Relaxed structures: TiV on amorphous HfO2

The learned potential PET-MAD made the oxide and the electrode by melting and quenching. DFT then relaxed the atoms toward forces of 0.1 eV/Å.

A periodic stack of oxide and electrode (Hf42O84Ti39V38), relaxed in r2SCAN:
203
Lattice="10.5 0 0 0 10.5 0 0 0 25.352" pbc="T T T"
Hf 1.987 0.679 0.12
Hf 8.765 0.875 0.139
O 9.064 2.948 0.17
Hf 4.097 5.681 0.163
Hf 5.506 0.372 0.352
O 0.068 10.318 0.37
O 7.387 9.906 0.819
Hf 7.097 7.04 0.898
O 1.43 2.385 1.22
O 0.51 7.98 1.266
O 0.857 4.867 1.642
O 5.806 5.762 1.584
O 3.341 6.981 1.693
O 4.801 9.559 1.68
O 3.636 4.393 1.765
O 2.134 10.177 1.957
O 8.823 6.647 2.131
O 9.021 0.815 2.221
O 6.078 1.351 2.174
Hf 0.162 9.765 2.422
Hf 0.277 6.473 2.593
O 6.839 8.037 2.686
Hf 3.369 8.659 2.703
Hf 2.08 3.539 2.822
Hf 7.098 10.021 2.944
Hf 4.603 5.575 3.23
O 9.05 9.017 3.569
O 3 1.922 3.711
O 1.301 8.116 3.675
Hf 4.98 1.864 3.777
O 0.457 0.589 3.939
Hf 9.399 1.916 3.903
O 0.373 3.391 3.907
O 5.401 3.843 3.916
Hf 8.207 7.149 4.122
O 4.332 7.504 4.088
O 2.793 5.063 4.166
O 9.846 5.857 4.269
O 5.441 10.429 4.258
O 6.518 6.039 4.514
O 7.921 0.621 4.618
O 8.234 3.453 4.608
O 7.054 8.54 5.366
O 2.582 9.888 5.437
Hf 1.733 1.256 5.534
Hf 6.658 4.17 5.65
Hf 9.867 4.303 5.737
O 5.708 2.214 5.754
Hf 5.345 7.395 5.837
Hf 1.287 8.329 5.831
O 10.265 2.205 5.929
O 9.596 7.798 5.863
Hf 8.844 9.7 5.938
O 2.774 3.023 6.113
Hf 6.128 0.176 6.266
Hf 2.902 5.051 6.387
O 4.993 5.363 6.373
O 2.922 7.2 6.366
O 0.254 10.142 6.367
O 0.912 5.323 6.492
O 8.257 5.389 6.515
O 4.864 9.092 6.779
O 7.973 0.771 7.151
Ti 4.183 2.214 7.152
V 3.392 10.266 7.295
V 9.745 1.531 7.667
Ti 8.79 7.259 7.688
Ti 2.831 7.746 8.335
V 0.524 9.764 8.338
V 8.014 4.626 8.422
Ti 5.459 5.488 8.404
Ti 0.707 5.352 8.472
V 7.467 2.158 8.576
Ti 5.644 8.708 8.683
V 7.952 9.961 8.716
Ti 1.761 1.073 9.079
Ti 4.902 0.817 9.201
Ti 2.734 3.288 9.535
V 10.058 3.276 9.453
V 3.136 5.629 9.542
V 0.303 7.596 9.476
V 5.406 3.15 9.77
V 7.254 7.039 9.754
Ti 9.612 0.929 10.386
Ti 3.434 9.686 10.509
Ti 9.182 5.725 10.743
V 8.796 8.786 10.689
V 7.95 3.222 10.784
Ti 4.802 7.069 10.95
V 0.837 9.486 10.935
Ti 6.913 0.825 10.961
V 6.451 5.104 11.036
Ti 1.143 4.882 11.21
V 2.106 7.314 11.33
V 6.012 9.149 11.399
V 4.113 1.618 11.678
Ti 1.588 1.693 11.791
Ti 3.815 4.427 11.933
V 10.045 3.143 12.257
V 10.307 7.811 12.387
V 5.878 2.976 12.615
Ti 7.499 7.064 12.738
V 8.137 1.764 13.095
V 8.004 4.463 13.053
V 7.878 9.601 13.111
Ti 2.668 9.972 13.113
Ti 10.209 10.489 13.147
V 2.433 6.089 13.448
V 10.18 5.675 13.484
Ti 4.518 7.948 13.472
Ti 5.623 0.339 13.617
V 1.786 3.769 13.645
V 5.591 5.475 13.692
V 3.803 1.881 14.343
Ti 1.306 1.508 14.567
Ti 1.397 8.16 14.589
V 6.694 3.206 14.929
Ti 9.237 8.114 14.891
Ti 9.69 3.32 14.957
V 8.328 0.863 15.227
Ti 4 4.294 15.272
V 8.18 5.495 15.279
Ti 6.456 8.566 15.346
V 0.992 5.625 15.556
V 3.781 9.9 15.579
Ti 3.556 7.17 15.861
V 5.956 5.884 16.067
Ti 5.695 1.157 16.298
V 1.74 3.458 16.347
Ti 0.567 10.227 16.299
V 7.718 2.968 16.828
Ti 8.496 9.81 17.022
Ti 0.196 7.656 17.096
Ti 2.871 1.438 17.236
V 10.431 2.05 17.255
Ti 7.948 7.051 17.391
Ti 9.989 4.793 17.472
Ti 2.202 5.894 17.949
Ti 5.099 8.193 17.928
Ti 2.469 8.973 17.867
O 6.203 2.245 18.097
Hf 4.843 3.83 18.073
O 8.491 10.251 18.915
O 0.633 5.185 19.131
O 3.137 1.846 19.249
O 0.19 1.912 19.182
O 3.328 4.765 19.247
Hf 6.735 0.627 19.301
Hf 1.631 3.36 19.315
O 7.835 7.197 19.304
Hf 10.481 10.394 19.308
O 5.81 9.334 19.363
O 5.16 6.971 19.468
O 2.061 9.784 19.711
Hf 9.642 6.48 19.993
O 5.739 4.25 20.075
O 8.78 4.669 20.189
O 10.232 8.56 20.444
O 7.657 1.783 20.647
Hf 6.626 7.988 20.692
Hf 4.429 5.684 20.81
Hf 3.501 0.532 20.86
O 5.406 0.774 20.978
Hf 7.373 3.704 21.097
Hf 1.718 8.232 21.086
O 2.613 6.477 21.241
O 10.281 0.46 21.447
O 1.225 3.491 21.404
O 7.471 9.703 21.476
O 0.233 6.338 21.846
O 8.36 7.311 21.824
O 3.424 9.173 21.818
O 5.315 7.2 22.078
O 3.689 4.45 22.275
Hf 9.356 9.158 22.349
O 3.079 1.585 22.414
Hf 10.424 2.238 22.378
Hf 6.938 0.896 22.585
O 5.922 2.746 22.724
O 7.536 4.917 22.714
Hf 1.736 5.163 22.694
O 8.422 2.528 22.806
O 0.906 8.847 22.807
O 10.292 4.175 23.337
Hf 9.179 6.088 23.332
Hf 4.319 8.395 23.546
O 8.632 0.083 23.617
Hf 4.056 2.936 23.551
O 5.541 10.063 23.77
O 0.773 1.839 24.13
O 2.934 6.83 24.05
O 9.455 7.972 24.103
Hf 7.299 3.713 24.344
O 2.484 4.125 24.471
O 0.576 6.001 24.51
O 5.322 4.229 24.745
Hf 1.05 7.974 24.674
O 2.722 9.366 24.712
O 6.894 1.659 24.814
O 5.441 7.325 24.954
O 8.022 5.596 25.06
O 3.871 1.519 25.182
Hf 0.501 3.774 25.277

A periodic stack of oxide and electrode (Hf42O84Ti39V38), relaxed in r2SCAN:
203
Lattice="10.5 0 0 0 10.5 0 0 0 25.0866" pbc="T T T"
Hf 4.925 2.789 0.049
O 6.268 8.428 0.073
O 0.456 0.635 0.275
O 4.304 0.7 0.307
O 6.707 1.893 0.34
Hf 6.908 10.394 0.279
O 8.883 7.492 0.359
O 0.713 5.261 0.81
Hf 2.237 6.854 0.814
O 3.419 8.532 1.138
O 3.554 2.788 1.525
O 9.228 2.919 1.651
O 3.864 6.005 1.701
O 6.534 6.327 1.673
O 5.801 3.712 1.817
O 8.14 0.47 1.857
Hf 5.201 7.913 1.855
O 2.194 0.213 1.997
O 5.792 9.899 2.116
Hf 10.239 1.043 2.153
Hf 9.595 7.714 2.302
Hf 4.07 0.862 2.389
Hf 7.345 2.55 2.41
Hf 10.431 4.339 2.472
O 1.236 7.266 2.54
O 10.408 9.57 2.527
O 9.013 5.795 2.659
Hf 4.005 4.309 2.824
O 0.73 2.524 3.126
O 7.864 8.255 3.101
O 2.007 4.729 3.298
O 6.008 1.413 3.563
Hf 1.746 9.365 3.571
Hf 7.023 5.968 3.666
Hf 7.414 10.136 3.732
O 5.428 7.516 3.813
O 7.725 3.918 3.895
O 3.765 10.004 3.871
O 8.872 1.141 4.014
O 3.48 2.361 4.069
O 5.264 4.895 4.277
O 10.341 7.712 4.42
O 10.456 4.679 4.613
O 1.078 0.318 4.676
Hf 1.325 6.32 4.672
O 2.584 7.905 4.838
Hf 1.653 3.149 4.885
Hf 4.785 1.095 5.348
O 6.018 9.84 5.285
O 7.99 6.297 5.414
Hf 4.44 8.467 5.493
O 8.472 9.576 5.479
O 2.657 4.908 5.682
Hf 9.92 0.553 5.816
Hf 8.723 3.966 5.759
O 10.372 2.599 5.954
Hf 9.323 7.834 6.254
Hf 4.79 4.734 6.388
O 5.162 6.79 6.425
O 3.64 10.296 6.352
O 4.494 2.675 6.527
O 6.821 4.205 6.721
O 0.61 6.561 6.675
O 0.218 9.337 6.839
Ti 7.102 9.932 7.078
Ti 7.004 6.337 7.296
V 2.243 5.111 7.622
V 6.113 2.256 7.789
Ti 1.596 8.056 7.764
Ti 3.129 2.671 8.021
Ti 0.274 2.995 7.955
Ti 4.095 10.128 8.174
Ti 4.229 7.064 8.27
V 8.607 1.659 8.397
V 7.985 4.174 8.4
Ti 10.104 5.934 8.426
Ti 9.88 9.851 8.615
V 8.233 7.86 8.869
V 6.962 0.443 9.395
Ti 4.513 4.556 9.592
Ti 5.869 8.676 9.655
Ti 1.342 0.988 9.832
Ti 2.021 6.15 9.99
V 2.624 8.988 10.012
Ti 4.462 1.602 10.051
Ti 6.785 5.899 10.158
V 0.416 8.131 10.225
Ti 6.838 3.018 10.343
Ti 9.701 4.023 10.416
Ti 2.082 3.512 10.5
V 9.158 1.499 10.896
V 4.434 7.094 11.104
Ti 8.555 9.525 11.146
Ti 9.113 6.787 11.3
Ti 4.387 9.711 11.723
Ti 6.674 0.855 12.026
V 2.284 7.785 12.092
Ti 0.573 10.132 12.187
Ti 2.77 1.454 12.28
V 0.373 2.41 12.34
V 3.5 5.219 12.319
Ti 6.678 7.866 12.27
Ti 0.633 5.208 12.39
Ti 5.009 3.106 12.518
V 8.183 3.34 12.507
V 6.082 5.357 12.887
V 9.041 0.837 13.489
V 0.209 7.767 13.46
Ti 8.621 5.796 13.687
V 8.638 8.622 13.743
V 2.135 3.687 13.869
Ti 4.549 7.725 13.89
V 2.421 9.402 14.025
Ti 4.617 0.493 14.071
V 2.456 6.443 14.207
V 6.861 9.944 14.288
V 6.802 2.11 14.377
V 1.16 1.365 14.498
V 9.784 3.277 14.487
V 4.741 5.088 14.963
V 0.588 5.503 15.074
V 10.363 9.917 15.224
Ti 3.747 2.521 15.334
Ti 6.869 7.13 15.382
Ti 7.131 4.173 15.665
V 9.535 7.533 15.89
V 2.546 0.007 15.974
V 1.689 8.032 15.958
Ti 8.81 1.613 16.231
V 3.043 5.058 16.245
V 9.203 5.223 16.234
Ti 4.967 9.313 16.189
V 5.782 1.306 16.498
Ti 1.281 3.108 16.634
Ti 7.878 9.468 16.723
V 3.918 7.251 16.85
V 5.122 3.515 17.274
V 0.06 9.187 17.625
Ti 5.924 5.903 17.698
Ti 0.745 6.288 17.722
O 6.134 10.095 17.716
O 9.039 2.115 18.134
V 8.857 7.248 18.341
O 1.558 2.247 18.424
Hf 3.206 1.031 18.632
O 5.11 1.884 18.593
Hf 8.417 4.137 18.616
Hf 7.288 1.107 18.838
O 4.54 7.16 18.829
O 4.824 4.505 19.045
O 7.313 5.826 19.174
O 0.559 10.281 19.165
Hf 5.346 8.998 19.311
O 1.537 5.544 19.376
O 3.653 9.832 19.518
Hf 10.465 1.808 19.612
O 7.136 2.962 19.788
O 10.038 3.814 19.815
Hf 3.418 5.801 19.824
O 8.829 0.682 20.309
O 6.263 0.129 20.36
O 9.061 7.268 20.37
Hf 5.133 3.009 20.468
Hf 10.029 9.104 20.5
O 3.385 1.89 20.646
Hf 10.478 5.687 20.744
O 1.04 7.7 20.867
Hf 7.266 6.556 21.094
O 5.833 8.041 21.179
O 3.581 4.236 21.277
O 0.616 1.712 21.51
O 8.608 5.009 21.621
O 5.997 5.008 21.702
O 3.476 6.77 21.705
O 8.446 9.261 21.892
Hf 7.418 0.539 21.953
O 1.094 4.561 22.068
O 6.102 2.331 22.178
Hf 2.242 2.705 22.217
O 0.351 9.509 22.629
Hf 1.851 7.772 22.709
O 8.613 2.025 22.81
Hf 7.502 3.757 22.772
Hf 4.203 5.231 23.002
O 10.429 6.756 22.968
O 7.563 7.245 23.116
Hf 5.303 8.46 23.127
O 3.407 9.015 23.387
O 6.167 10.259 23.359
O 2.136 1.012 23.46
Hf 10.413 1.087 23.462
Hf 9.282 8.411 23.621
O 3.566 3.43 23.732
O 0.496 2.972 23.908
Hf 0.179 4.897 23.955
O 2.393 6.06 23.973
O 5.161 6.663 24.03
O 6.042 4.366 24.209
O 8.612 4.813 24.286
O 8.689 10.257 24.315
O 1.255 8.374 24.79
Hf 7.135 6.229 24.855
Hf 2.395 10.21 24.973

A periodic stack of oxide and electrode (Hf42O84Ti39V38), relaxed in r2SCAN:
203
Lattice="10.5 0 0 0 10.5 0 0 0 24.7299" pbc="T T T"
Hf 3.093 0.011 0.058
O 6.622 1.077 0.207
O 1.28 0.937 0.443
Hf 1.24 4.592 0.38
Hf 6.456 9.674 0.744
O 7.489 5.592 1.078
O 7.654 8.076 1.148
O 8.309 2.725 1.209
O 10.223 5.959 1.222
O 2.238 6.253 1.286
O 4.795 6.459 1.334
O 2.807 8.896 1.282
Hf 10.008 1.145 1.521
O 5.294 3.046 1.507
O 0.163 3.297 1.515
O 4.158 0.683 1.577
O 2.954 3.816 1.56
Hf 0.909 7.848 1.816
O 10.347 9.585 1.92
Hf 8.975 4.575 2.098
O 7.898 0.136 2.224
Hf 6.704 1.853 2.282
O 5.512 8.902 2.351
Hf 6.513 6.974 2.484
Hf 3.664 2.329 2.934
Hf 3.608 5.587 2.857
Hf 3.732 9.593 3.075
O 2.489 0.676 3.432
O 2.276 8.183 3.412
O 7.438 5.427 3.538
O 10.053 1.019 3.706
O 5.25 1.174 3.71
O 10.255 7.699 3.666
Hf 9.035 9.525 3.651
O 7.498 2.852 3.813
O 4.573 3.989 3.84
O 9.849 4.859 3.901
O 7.718 8.002 3.883
O 4.98 6.614 3.963
O 2.041 5.765 4.084
O 2.317 2.946 4.543
Hf 8.749 6.487 4.943
O 7.715 0.132 4.996
Hf 6.356 4.402 5.02
O 4.471 9.24 4.979
Hf 1.333 1.106 5.12
Hf 0.942 4.45 5.13
Hf 1.29 7.668 5.163
Hf 8.587 2.03 5.483
Hf 5.708 0.294 5.615
O 1.589 9.626 5.628
O 0.005 2.673 5.722
O 6.92 6.336 5.889
O 5.794 2.451 6.027
O 8.135 4.06 5.993
O 0.06 6.161 6.011
Hf 5.085 7.369 5.991
O 3.385 1.037 6.176
O 3.024 7.41 6.251
Hf 3.751 3.203 6.392
O 4.898 5.021 6.388
O 6.536 8.831 6.573
O 2.237 4.699 6.707
Ti 8.366 9.627 6.813
Ti 3.308 9.492 6.862
Ti 0.543 9.737 7.428
Ti 0.118 2.086 7.731
Ti 10.01 7.055 7.747
V 7.414 7.211 7.665
Ti 8.553 4.102 7.908
Ti 6.139 2.062 8.035
Ti 2.581 1.235 8.137
Ti 2.425 6.948 8.105
Ti 5.339 5.106 8.316
V 8.465 1.399 8.41
Ti 5.844 9.547 8.36
Ti 1.898 4.117 8.508
V 4.161 2.997 9.295
V 2.489 9.303 9.335
V 4.312 7.631 9.464
Ti 8.346 8.88 9.525
V 10.337 0.437 9.742
V 8.494 5.962 9.838
V 7.132 3.688 10.002
V 0.214 5.458 10.05
Ti 4.324 0.648 10.305
V 1.633 2.409 10.341
V 9.53 3.022 10.268
Ti 6.37 6.689 10.396
Ti 0.294 8.244 10.409
Ti 7.192 0.994 10.577
Ti 3.651 4.912 10.601
V 2.14 6.88 10.995
V 1.709 0.175 11.294
V 6.066 9.137 11.285
V 5.499 3.147 11.738
V 9.382 10.138 11.673
Ti 8.304 7.597 12.112
Ti 3.457 9.116 12.136
V 3.19 2.497 12.221
Ti 1.278 4.331 12.173
V 8.601 4.654 12.179
Ti 4.373 6.814 12.362
V 5.333 0.597 12.62
Ti 0.199 1.839 12.638
V 6.245 5.36 12.821
Ti 10.479 6.446 12.865
Ti 7.643 2.285 13.004
V 0.809 9.254 13.098
Ti 7.715 10.093 13.415
V 3.656 4.63 13.607
V 6.121 8.13 13.798
Ti 2.665 0.56 14.092
Ti 2.115 7.135 14.101
V 4.784 2.556 14.398
V 9.482 3.396 14.423
Ti 8.254 6.235 14.475
V 2.147 2.821 14.597
V 9.652 8.521 14.622
V 9.826 0.417 14.806
V 3.846 8.888 14.784
V 5.614 0.303 14.972
Ti 6.723 4.124 15.041
Ti 1.048 4.807 15.106
V 4.763 6.239 15.055
V 7.911 1.537 15.645
V 7.494 9.012 15.93
Ti 1.312 9.487 16.092
Ti 0.466 2.11 16.388
V 0.321 6.81 16.436
Ti 3.868 4.118 16.518
Ti 3.832 1.088 16.644
Ti 9.03 4.655 16.612
Ti 6.695 6.404 16.721
Ti 2.822 7.148 16.703
V 4.877 8.824 16.808
V 6.123 2.495 16.916
V 9.043 7.452 17.039
V 6.2 0.085 17.446
Ti 9.276 10.32 17.427
O 0.821 10.088 17.989
O 1.062 2.434 18.312
O 1.422 6.46 18.267
O 3.629 8.025 18.316
O 9.422 4.189 18.537
O 3.288 4.418 18.519
Hf 0.956 4.472 18.59
O 6.33 6.499 18.626
O 6.656 2.863 18.785
O 9.253 8.404 18.824
Hf 0.765 8.222 19.003
Hf 7.556 4.758 19.087
Hf 7.175 8.358 19.179
Hf 4.309 6.23 19.262
Hf 4.6 2.946 19.384
Hf 4.191 9.718 19.449
O 6.343 10.369 19.375
O 3.321 1.178 19.538
O 9.377 0.848 19.577
Hf 0.92 0.94 19.624
Hf 7.449 1.529 20.249
O 5.557 4.777 20.236
O 2.034 9.463 20.204
O 5.232 7.959 20.286
O 8.124 5.996 20.648
O 0.634 4.762 20.672
O 3.074 6.077 20.777
O 5.498 1.939 20.932
O 7.83 3.411 21.006
O 0.437 7.52 20.994
O 3.481 3.357 21.245
O 7.522 8.878 21.169
O 1.413 1.786 21.373
O 4.618 10.132 21.489
Hf 3.616 1.385 21.776
Hf 9.838 5.968 21.841
Hf 2.288 4.751 21.975
Hf 6.716 4.806 21.979
O 7.809 0.959 22.204
O 0.074 10.122 22.209
Hf 5.492 8.521 22.258
Hf 1.621 8.666 22.255
O 3.503 7.846 22.593
Hf 8.688 9.611 22.582
O 2.43 0.001 22.88
O 6.141 6.601 22.975
O 9.293 7.645 23.102
Hf 0.601 1.489 23.237
O 8.382 5.192 23.151
O 0.772 5.472 23.249
O 9.738 2.869 23.344
O 6.158 3.569 23.506
O 1.996 3.175 23.725
O 7.077 8.951 23.662
O 4.122 1.645 23.762
Hf 7.89 2.25 23.806
O 3.496 5.26 23.796
Hf 7.786 6.849 24.204
O 1.499 8.074 24.199
O 9.271 0.587 24.37
O 4.716 9.089 24.352
Hf 4.32 3.461 24.522
Hf 3.47 7.269 24.58

A periodic stack of oxide and electrode (Hf42O84Ti39V38), relaxed in r2SCAN:
203
Lattice="10.5 0 0 0 10.5 0 0 0 24.8638" pbc="T T T"
O 9.569 0.802 0.186
O 4.671 0.785 0.306
O 8.761 8.97 0.313
Hf 3.215 2.276 0.406
Hf 3.356 7.505 0.528
O 0.3 4.641 0.833
Hf 7.264 7.674 0.755
O 1.315 1.654 0.86
O 4.417 5.816 0.941
O 8.602 3.175 1.024
O 9.213 6.665 1.03
O 7.086 0.294 1.334
O 5.292 8.248 1.354
O 2.996 9.34 1.365
O 6.957 5.67 1.531
O 1.724 6.721 1.538
O 5.695 3.432 1.654
O 0.524 9.726 1.944
Hf 5.048 10.196 1.897
O 3.025 3.715 2.037
Hf 8.972 4.942 2.044
Hf 9.026 9.831 2.247
Hf 7.308 2.206 2.3
O 3.338 1.126 2.378
O 7.655 8.426 2.697
Hf 1.791 5.173 2.833
Hf 5.319 5.362 2.78
O 0.017 4.227 3.235
Hf 2.121 10.071 3.172
O 8.657 0.93 3.338
O 5.723 1.37 3.499
O 3.569 6.237 3.532
Hf 3.97 2.642 3.579
O 7.838 3.587 3.656
O 4.293 9.632 3.739
O 8.723 6.016 3.768
O 6.028 6.754 4.028
O 5.264 4.036 4.324
O 2.173 8.495 4.441
O 9.485 9.025 4.355
O 0.914 0.586 4.497
O 2.498 3.819 4.569
Hf 7.853 7.628 4.64
O 1.016 6.046 4.652
Hf 4.369 7.798 4.719
O 3.401 1.429 5.133
Hf 9.696 4.665 5.075
O 9.86 2.506 5.221
O 6.301 8.874 5.322
Hf 5.266 0.262 5.356
Hf 9.353 0.55 5.365
Hf 6.697 3.103 5.5
Hf 0.532 7.925 5.486
Hf 1.416 2.259 5.567
O 7.281 1.099 5.653
O 9.366 6.769 6.046
Hf 2.505 5.269 6.191
O 8.018 4.432 6.288
O 4.213 6.543 6.309
O 0.708 4.171 6.453
O 4.182 9.195 6.519
O 0.062 9.589 6.705
V 4.069 2.473 6.855
O 1.663 7.106 6.988
Ti 6.356 8.627 7.348
Ti 7.087 0.763 7.648
Ti 5.459 5.64 7.65
Ti 8.453 6.573 7.817
Ti 1.165 0.279 7.947
Ti 3.387 7.88 7.917
Ti 9.105 9.31 8.049
V 4.42 0.012 8.09
Ti 8.064 3.755 8.134
Ti 0.817 3.394 8.293
V 5.693 2.8 8.586
V 1.179 6.262 8.722
V 9.321 1.531 8.788
V 3.157 2.043 8.792
V 3.355 4.747 8.793
V 4.976 8.981 9.941
V 2.472 9.701 9.856
Ti 9.578 4.758 10.145
Ti 6.865 5.325 10.053
V 4.626 6.497 10.059
V 10.018 7.389 10.14
Ti 7.521 8.079 10.082
Ti 7.348 0.297 10.379
Ti 10.221 10.128 10.399
V 2.443 7.287 10.47
V 4.717 0.962 10.625
V 7.158 2.831 10.559
V 4.597 3.612 10.604
Ti 1.838 4.418 10.639
Ti 1.849 1.583 10.696
V 9.66 2.157 10.908
V 3.721 8.899 11.9
V 0.822 8.325 12.052
Ti 8.447 6.499 12.246
V 8.283 3.907 12.471
Ti 0.482 5.792 12.469
Ti 5.864 7.336 12.499
Ti 8.774 9.126 12.469
V 6.05 9.963 12.457
V 5.852 2.063 12.59
V 5.827 4.666 12.59
Ti 3.464 5.924 12.613
Ti 3.225 3.155 12.663
Ti 0.448 2.979 12.84
Ti 0.805 0.192 12.945
Ti 8.444 1.336 13.131
Ti 3.751 0.475 13.52
V 2.525 7.941 13.794
V 6.88 3.565 14.495
V 9.613 4.335 14.534
V 7.317 6.081 14.532
V 4.91 8.562 14.621
Ti 10.214 7.25 14.686
V 7.438 8.445 14.719
V 4.382 2.929 14.845
Ti 1.788 4.841 14.755
Ti 6.285 0.63 14.87
V 4.673 5.4 14.986
V 2.058 2.124 15.07
V 0.102 1.373 15.271
Ti 1.838 9.901 15.278
Ti 9.118 9.898 15.408
V 2.859 6.836 15.938
Ti 8.43 2.104 16.013
V 4.178 1.065 16.311
Ti 8.59 5.296 16.649
Ti 5.956 6.957 16.713
V 3.765 9.001 16.721
Ti 5.931 3.514 16.94
V 0.722 8.441 16.874
Ti 0.305 3.279 16.998
Ti 3.022 3.95 17.043
V 8.677 7.836 17.035
V 0.789 6.041 17.113
Ti 6.505 9.629 17.11
Ti 2.238 1.043 17.675
O 9.181 2.416 17.904
O 7.393 4.524 18.02
Hf 9.934 0.383 18.124
O 3.358 8.642 18.573
O 0.615 9.284 18.582
Hf 3.574 6.591 18.671
O 5.627 6.577 18.682
O 5.855 2.579 18.959
O 3.268 4.532 18.964
O 1.414 6.34 18.967
O 6.05 9.772 19.076
O 8.535 8.186 19.185
Hf 7.492 6.264 19.346
Hf 7.81 2.945 19.351
O 3.181 0.843 19.521
O 8.528 0.552 19.68
Hf 3.98 2.763 19.684
Hf 10.48 7.593 19.668
Hf 0.983 4.487 19.945
Hf 4.216 9.59 20.057
O 0.573 0.88 20.33
O 9.734 5.821 20.436
O 9.782 3.304 20.489
Hf 7.453 9.443 20.498
O 7.381 4.628 20.558
O 4.012 7.542 20.882
O 2.179 3.069 21.081
O 7.117 7.422 21.114
O 7.553 2.191 21.269
O 4.625 3.905 21.27
O 0.718 8.206 21.341
O 2.049 5.666 21.365
Hf 9.536 1.327 21.489
O 5.67 9.495 21.617
Hf 2.087 1.033 21.663
O 2.933 9.696 21.68
O 4.343 1.373 21.761
Hf 8.837 4.531 22.03
Hf 2.36 7.628 22.206
O 8.456 10.173 22.189
Hf 5.941 2.751 22.291
Hf 3.081 4.481 22.649
Hf 5.704 7.475 22.564
O 0.455 0.671 22.891
O 9.569 2.854 22.99
O 4.73 5.758 23.054
O 9.873 5.707 23.216
O 7.145 4.057 23.273
Hf 4.644 10.415 23.27
O 6.365 1.137 23.433
O 3.98 8.358 23.581
O 2.725 0.645 23.793
O 2.325 6.192 23.829
O 1.926 3.313 23.907
O 4.541 3.34 23.952
O 6.872 6.555 23.98
O 6.429 9.037 23.988
Hf 7.86 10.493 24.127
O 1.235 8.384 24.159
Hf 5.848 4.858 24.643
Hf 0.35 6.508 24.714
Hf 0.983 10.32 24.743
Hf 10.442 2.824 24.793
